Relaxed surfaces of Li3SbTe3 (Pna21)

Miller indices refer to the conventional cell with roughly a = 8.8 Å, b = 7.7 Å, c = 11.6 Å. A slab's termination, or an adsorbate's site, needn't be the most stable one. Unless it was free, the lattice is the bulk crystal's, which may come from another functional.

A (100) slab (24 Li, 8 Sb and 24 Te atoms), relaxed in r2SCAN+rVV10:
56
Lattice="7.6906 0 0 0 11.59 0 0 0 31.2294" pbc="T T F"
Te 2.677 8.721 7.162
Li 3.553 6.203 7.534
Li 1.182 10.789 7.893
Te 6.186 6.761 8.027
Te 6.191 11.179 8.09
Sb 0.773 3.048 9.034
Li 0.959 7.471 8.973
Sb 4.753 8.962 9.042
Te 2.261 0.838 9.838
Li 4.958 1.288 9.845
Te 2.373 5.17 9.896
Li 5.17 5.34 10.115
Li 7.422 11.184 10.62
Te 6.579 3.21 11.085
Te 0.961 8.768 11.597
Li 0.241 5.818 11.764
Li 2.417 10.995 12.289
Te 5.168 11.101 12.492
Te 5.131 6.734 12.575
Sb 2.801 3.087 13.329
Li 2.676 7.509 13.418
Li 6.559 1.716 13.506
Sb 6.59 8.907 13.53
Te 1.343 0.91 14.311
Te 1.352 5.24 14.379
Li 6.304 5.202 14.502
Li 4.093 0.027 15.123
Te 4.823 3.066 15.298
Te 2.867 8.861 15.931
Li 3.597 5.822 16.107
Li 1.387 10.997 16.727
Te 6.348 6.705 16.919
Te 6.339 11.035 16.851
Sb 1.101 3.112 17.699
Li 1.132 7.511 17.724
Li 5.014 1.714 17.811
Sb 4.889 8.882 17.9
Te 2.56 0.939 18.655
Te 2.523 5.306 18.737
Li 5.274 5.2 18.94
Li 7.449 0.023 19.465
Te 6.729 2.973 19.632
Te 1.112 9.005 20.144
Li 0.268 5.389 20.61
Li 2.52 11.135 21.114
Te 5.317 10.965 21.333
Te 5.429 6.633 21.391
Li 2.732 7.083 21.385
Sb 2.937 3.167 22.187
Sb 6.918 8.843 22.196
Li 6.732 1.676 22.256
Te 1.5 5.384 23.139
Te 1.505 0.966 23.202
Li 6.509 4.994 23.336
Li 4.138 0.408 23.695
Te 5.014 2.926 24.067

A (210) slab (36 Li, 12 Sb and 36 Te atoms), relaxed in r2SCAN+rVV10 with the first 36 atoms held:
84
Lattice="11.59 0 0 0 17.7136 0 0 0 26.3562" pbc="T T F"
Li 0.603 2.834 10.955
Te 2.769 4.482 11.037
Li 0.008 6.02 10.956
Li 6.398 16.078 11.027
Te 8.564 6.554 11.504
Li 0.603 12.672 11.515
Li 5.803 5.016 11.585
Li 6.398 8.202 11.587
Sb 8.509 2 11.687
Li 4.093 2.093 11.768
Te 8.564 16.986 12.404
Li 0.008 0.016 12.586
Li 4.093 12.347 12.566
Sb 8.509 12.464 12.605
Te 10.694 10.719 12.685
Te 6.357 10.683 12.766
Te 0.562 14.947 13.053
Te 4.899 14.896 13.125
Te 10.694 2.818 13.231
Te 6.357 2.766 13.303
Te 0.562 7.031 13.59
Te 4.899 6.995 13.671
Sb 2.714 5.249 13.751
Li 9.888 5.367 13.79
Li 5.803 17.698 13.77
Te 2.769 0.728 13.952
Li 9.888 15.62 14.588
Sb 2.714 15.714 14.669
Li 6.398 5.042 14.841
Li 0.603 9.512 14.769
Li 0.008 12.698 14.771
Te 2.769 11.159 14.852
Li 0.603 1.636 15.329
Te 8.564 13.232 15.319
Li 5.803 11.694 15.4
Li 6.398 14.88 15.402
Te 2.885 15.372 7.316
Sb 8.533 12.856 7.831
Li 0.327 15.955 7.863
Li 0.669 5.893 8.007
Li 5.395 16.07 8.013
Li 3.954 13.065 8.254
Te 8.57 10.221 8.602
Te 10.682 3.956 8.822
Sb 8.483 5.684 8.825
Te 6.431 3.856 9.035
Li 4.505 5.714 9.11
Te 10.835 13.751 9.14
Te 0.576 8.252 9.22
Te 4.939 8.356 9.21
Li 11.359 10.946 9.197
Te 6.392 13.786 9.403
Te 0.553 0.249 9.762
Te 4.942 0.369 9.794
Li 6.121 10.884 9.924
Sb 2.817 16.262 10.028
Te 2.708 11.658 10.238
Li 10.446 15.94 10.696
Li 9.852 8.891 10.799
Sb 2.776 8.912 10.858
Sb 8.571 8.802 15.499
Li 4.057 8.822 15.557
Li 4.651 1.773 15.66
Te 8.503 6.056 16.118
Sb 8.612 1.452 16.328
Li 0.326 6.83 16.432
Te 10.737 17.345 16.562
Te 6.348 17.465 16.594
Te 0.597 3.928 16.953
Te 10.733 9.358 17.147
Te 6.371 9.462 17.136
Te 5.04 3.963 17.217
Li 5.564 6.768 17.159
Li 10.3 12 17.246
Te 0.636 13.858 17.321
Sb 2.688 12.03 17.531
Te 4.887 13.758 17.534
Te 2.776 7.493 17.754
Li 9.749 4.649 18.102
Li 11.19 1.644 18.343
Li 6.464 11.821 18.35
Li 6.122 1.758 18.493
Sb 2.738 4.858 18.525
Te 8.68 2.342 19.04

A (001) slab (12 Li, 4 Sb and 12 Te atoms), relaxed in r2SCAN+rVV10 with the first 12 atoms held:
28
Lattice="7.6906 0 0 0 8.7859 0 0 0 25.87" pbc="T T F"
Te 1.016 0.311 10.804
Te 2.83 4.704 10.804
Li 2.727 2.13 12.129
Li 1.118 6.523 12.129
Te 5.218 1.352 12.935
Te 6.318 5.745 12.935
Li 0.28 0.522 13.838
Li 3.565 4.915 13.838
Te 1.381 3.129 14.392
Li 6.333 3.336 14.433
Te 2.464 7.522 14.392
Li 5.203 7.729 14.433
Te 1.347 2.839 7.445
Te 5.339 1.427 8.091
Li 3.94 3.798 8.322
Te 6.121 5.718 8.496
Li 7.091 8.285 8.662
Li 1.098 5.215 8.751
Li 2.821 1.118 8.995
Sb 7.287 2.635 9.665
Sb 4.828 6.708 10.801
Sb 3.653 1.685 15.521
Te 6.616 8.538 16.634
Te 5.038 3.972 16.661
Li 7.474 2.401 16.904
Sb 1.209 6.923 16.868
Li 4.648 6.817 17.547
Te 2.719 8.683 18.306

A (210) slab (60 Li, 20 Sb and 60 Te atoms), relaxed in r2SCAN+rVV10 with the first 56 atoms held:
140
Lattice="11.59 0 0 0 17.7136 0 0 0 33.9852" pbc="T T F"
Te 10.694 2.818 13.231
Te 6.357 2.766 13.303
Te 0.562 7.031 13.59
Te 4.899 6.995 13.671
Sb 2.714 5.249 13.751
Li 9.888 5.367 13.79
Li 5.803 17.698 13.77
Te 2.769 0.728 13.952
Li 9.888 15.62 14.588
Sb 2.714 15.714 14.669
Li 6.398 5.042 14.841
Li 0.603 9.512 14.769
Li 0.008 12.698 14.771
Te 2.769 11.159 14.852
Li 0.603 1.636 15.329
Te 8.564 13.232 15.319
Li 5.803 11.694 15.4
Li 6.398 14.88 15.402
Sb 8.509 8.678 15.502
Li 4.093 8.771 15.583
Te 8.564 5.95 16.219
Li 4.093 1.311 16.381
Sb 8.509 1.428 16.42
Li 0.008 6.694 16.401
Te 10.694 17.397 16.5
Te 6.357 17.361 16.581
Te 0.562 3.912 16.868
Te 4.899 3.86 16.94
Te 10.694 9.496 17.045
Te 6.357 9.444 17.118
Te 0.562 13.709 17.405
Te 4.899 13.672 17.486
Li 5.803 6.662 17.585
Sb 2.714 11.927 17.566
Li 9.888 12.045 17.605
Te 2.769 7.405 17.767
Li 9.888 4.585 18.403
Sb 2.714 4.678 18.484
Li 0.008 1.662 18.585
Li 0.603 16.19 18.584
Te 2.769 0.124 18.666
Li 6.398 11.72 18.656
Te 8.564 2.196 19.133
Li 0.603 8.314 19.144
Li 5.803 0.658 19.214
Li 6.398 3.844 19.216
Sb 8.509 15.356 19.316
Li 4.093 15.449 19.397
Te 8.564 12.628 20.033
Li 4.093 7.989 20.195
Sb 8.509 8.106 20.234
Li 0.008 13.372 20.215
Te 10.694 6.361 20.314
Te 6.357 6.325 20.395
Te 0.562 10.59 20.682
Te 4.899 10.538 20.754
Te 2.784 15.355 7.328
Sb 8.469 12.854 7.868
Li 0.232 15.989 7.888
Li 5.32 16.025 7.967
Li 3.865 13.043 8.263
Te 8.539 10.225 8.652
Te 10.677 4.023 8.827
Li 1.22 5.64 8.793
Sb 8.529 5.778 8.9
Te 6.5 3.925 9.043
Te 4.812 8.456 9.171
Te 10.73 13.819 9.187
Li 4.614 5.794 9.271
Te 0.521 8.182 9.321
Li 11.337 10.95 9.32
Te 6.304 13.78 9.415
Te 4.906 0.375 9.7
Te 0.499 0.268 9.794
Li 6.089 10.9 9.942
Sb 2.774 16.287 10.017
Te 2.609 11.71 10.278
Li 9.809 8.926 10.848
Li 10.371 16.001 10.809
Li 0.535 2.868 10.872
Sb 2.697 8.964 10.915
Te 2.798 4.477 11.004
Li 6.343 16.121 10.987
Li 11.235 6.019 11.078
Li 6.286 8.209 11.48
Li 0.504 12.816 11.491
Te 8.513 6.616 11.642
Sb 8.506 1.96 11.677
Li 4.176 2.102 11.678
Li 6.154 4.953 11.654
Te 8.44 16.966 12.525
Te 10.705 10.779 12.643
Li 4.087 12.326 12.56
Sb 8.465 12.459 12.605
Li 0.211 0.174 12.662
Te 6.343 10.655 12.798
Te 4.879 14.891 13.12
Te 0.511 14.981 13.089
Te 6.306 16.088 20.896
Te 10.674 16.179 20.865
Te 0.548 2.701 21.187
Te 4.91 2.577 21.343
Li 6.006 13.182 21.323
Sb 2.67 0.897 21.38
Li 9.882 1.03 21.426
Te 2.645 14.104 21.46
Te 2.718 6.74 22.343
Li 0.359 8.403 22.332
Li 9.971 11.254 22.307
Sb 2.711 11.396 22.308
Li 6.299 0.54 22.494
Li 0.491 5.147 22.505
Li 5.44 7.337 22.907
Te 8.593 8.879 22.982
Li 0.548 14.948 22.998
Li 4.014 4.43 23.138
Sb 8.492 4.392 23.07
Li 6.33 10.488 23.114
Li 4.576 15.068 23.176
Te 8.404 1.646 23.707
Li 0.294 2.456 24.043
Sb 8.569 14.783 23.968
Te 6.294 13.088 24.192
Te 10.701 12.981 24.285
Te 0.509 17.289 24.571
Li 5.542 2.406 24.666
Te 6.316 5.174 24.664
Li 10.409 7.562 24.715
Te 10.607 4.9 24.814
Te 4.935 17.251 24.799
Te 0.705 9.43 24.942
Sb 2.734 7.578 25.085
Li 7.015 7.716 25.193
Te 4.882 9.333 25.158
Te 2.744 3.131 25.334
Li 9.66 0.313 25.723
Li 11.115 15.044 26.019
Sb 2.674 0.502 26.117
Li 6.027 15.08 26.098
Te 8.579 15.714 26.657
